Relaxed structures: I-42d ZnGeAs2(110) on I-42d CuGaSe2(110)

1 cell of ZnGeAs2(110) on 1 of CuGaSe2(110), with [1-11] along [1-11]; the film is strained by −1.1% and −1.1% in the plane and +0.7% along its normal. The learned potential PET-MAD placed the film on the substrate, for up to three pairs of terminations. DFT then relaxed up to 6 Å on each side of the interface, with the rest of the substrate held and the rest of the film rigid, and the same atoms of each slab alone.

The interface (24 As, 12 Cu, 12 Ga, 12 Ge, 24 Se and 12 Zn atoms), relaxed in r2SCAN+rVV10:
96
Lattice="6.7912 0 0 -2.1829 6.4309 0 0 0 60.48" pbc="T T F"
Se 3.39 2.473 6.931
Se -1.146 5.7 7.273
Ga 3.076 0.388 7.851
Cu 5.298 3.41 7.876
Cu 2.5 3.028 9.073
Ga 6.724 0.004 9.27
Se 0.098 2.423 9.285
Se 2.306 5.522 9.281
Se 3.437 2.401 11.217
Ga -1.067 3.226 11.241
Cu 1.205 6.423 11.226
Se -1.071 5.647 11.261
Cu 0 0 13.22
Se 0.021 2.399 13.235
Ga 2.304 3.215 13.22
Se 2.343 5.639 13.204
Ga 3.396 0 15.197
Se 3.435 2.424 15.213
Cu -1.091 3.215 15.197
Se -1.07 5.615 15.182
Ga 0 0 17.175
Se 0.039 2.424 17.16
Cu 2.304 3.215 17.175
Se 2.326 5.615 17.191
Se 3.417 2.399 19.138
Cu 3.396 0 19.153
Ga -1.091 3.215 19.153
Se -1.052 5.639 19.169
Cu 0 0 21.131
Se 0.021 2.399 21.146
Ga 2.304 3.215 21.131
Se 2.343 5.639 21.116
Ga 3.396 0 23.109
Se 3.435 2.424 23.124
Cu -1.091 3.215 23.109
Se -1.07 5.615 23.094
Ga -0.001 0.004 25.083
Se 0.045 2.429 25.062
Cu 2.305 3.226 25.076
Se 2.323 5.62 25.108
Se 3.42 2.403 27.025
Ga 5.691 3.229 27.041
Cu 3.404 0.002 27.083
Se -1.054 5.649 27.076
Se 0.073 2.376 28.991
Se 2.359 5.619 29.027
Ga 2.383 3.167 29.086
Cu -2.156 6.399 29.09
As 3.518 2.356 31.038
As -1.023 5.588 30.958
Zn -1.008 3.173 31.103
Ge 1.258 6.388 31.086
As 2.443 5.549 33.033
Ge -2.058 6.339 33.024
As 0.154 2.33 33.053
Zn 2.436 3.129 33.064
As -0.957 5.552 35.045
As 3.544 2.335 35.07
Ge -0.966 3.135 35.054
Zn 1.331 6.344 35.053
As 0.144 2.337 37.06
Ge 2.429 3.134 37.068
As 2.445 5.551 37.068
Zn -2.059 6.347 37.063
As 3.541 2.335 39.075
Zn -0.965 3.135 39.077
As -0.95 5.555 39.083
Ge 1.337 6.349 39.078
As 0.141 2.336 41.096
Zn 2.428 3.132 41.091
As 2.448 5.552 41.087
Ge -2.058 6.35 41.096
As 3.537 2.34 43.111
Ge -0.967 3.134 43.106
As -0.946 5.55 43.103
Zn 1.339 6.35 43.105
As 0.144 2.337 45.115
Ge 2.429 3.134 45.124
As 2.445 5.551 45.124
Zn -2.059 6.347 45.119
As 3.541 2.335 47.131
Zn -0.965 3.135 47.133
As -0.95 5.555 47.139
Ge 1.337 6.349 47.134
As 0.12 2.353 49.147
Zn 2.413 3.13 49.128
Ge -2.053 6.363 49.14
As 2.446 5.561 49.169
As -0.924 5.56 51.131
As 3.501 2.292 51.161
Ge -1.014 3.133 51.185
Zn 1.407 6.277 51.311
Zn 6.56 0.097 52.748
Ge 2.127 3.481 52.731
As 0.005 2.491 53.302
As 2.296 5.641 53.551

The strained slab of I-42d ZnGeAs2(110) alone (24 As, 12 Ge and 12 Zn atoms), relaxed in r2SCAN+rVV10:
48
Lattice="6.7912 0 0 -2.1829 6.4309 0 0 0 36" pbc="T T F"
As 3.376 2.431 6.538
As -1.096 5.722 6.81
Ge 3.226 0.269 7.364
Zn 5.441 3.338 7.363
Zn 2.489 3.049 8.796
As 2.413 5.506 8.932
Ge -2.108 6.368 8.923
As 0.151 2.36 8.966
As 3.538 2.358 10.931
As -0.981 5.577 10.943
Ge -0.963 3.158 10.969
Zn 1.309 6.354 10.969
As 0.14 2.345 12.96
Ge 2.425 3.143 12.968
As 2.441 5.559 12.969
Zn -2.063 6.356 12.963
As 3.537 2.343 14.975
Zn -0.969 3.143 14.978
As -0.954 5.564 14.984
Ge 1.333 6.358 14.979
As 0.137 2.344 16.997
Zn 2.424 3.14 16.991
As 2.444 5.561 16.988
Ge -2.062 6.358 16.996
As 3.533 2.348 19.012
Ge -0.971 3.142 19.006
As -0.95 5.559 19.003
Zn 1.335 6.358 19.006
As 0.14 2.345 21.016
Ge 2.425 3.143 21.024
As 2.441 5.559 21.024
Zn -2.063 6.356 21.019
As 3.537 2.343 23.031
Zn -0.969 3.143 23.033
As -0.954 5.564 23.04
Ge 1.333 6.358 23.035
As 0.116 2.361 25.047
Zn 2.41 3.139 25.029
Ge -2.057 6.372 25.04
As 2.442 5.569 25.069
As -0.927 5.568 27.031
As 3.497 2.3 27.061
Ge -1.018 3.141 27.085
Zn 1.403 6.286 27.211
Zn 6.556 0.105 28.649
Ge 2.123 3.489 28.631
As 0.001 2.499 29.203
As 2.292 5.649 29.452
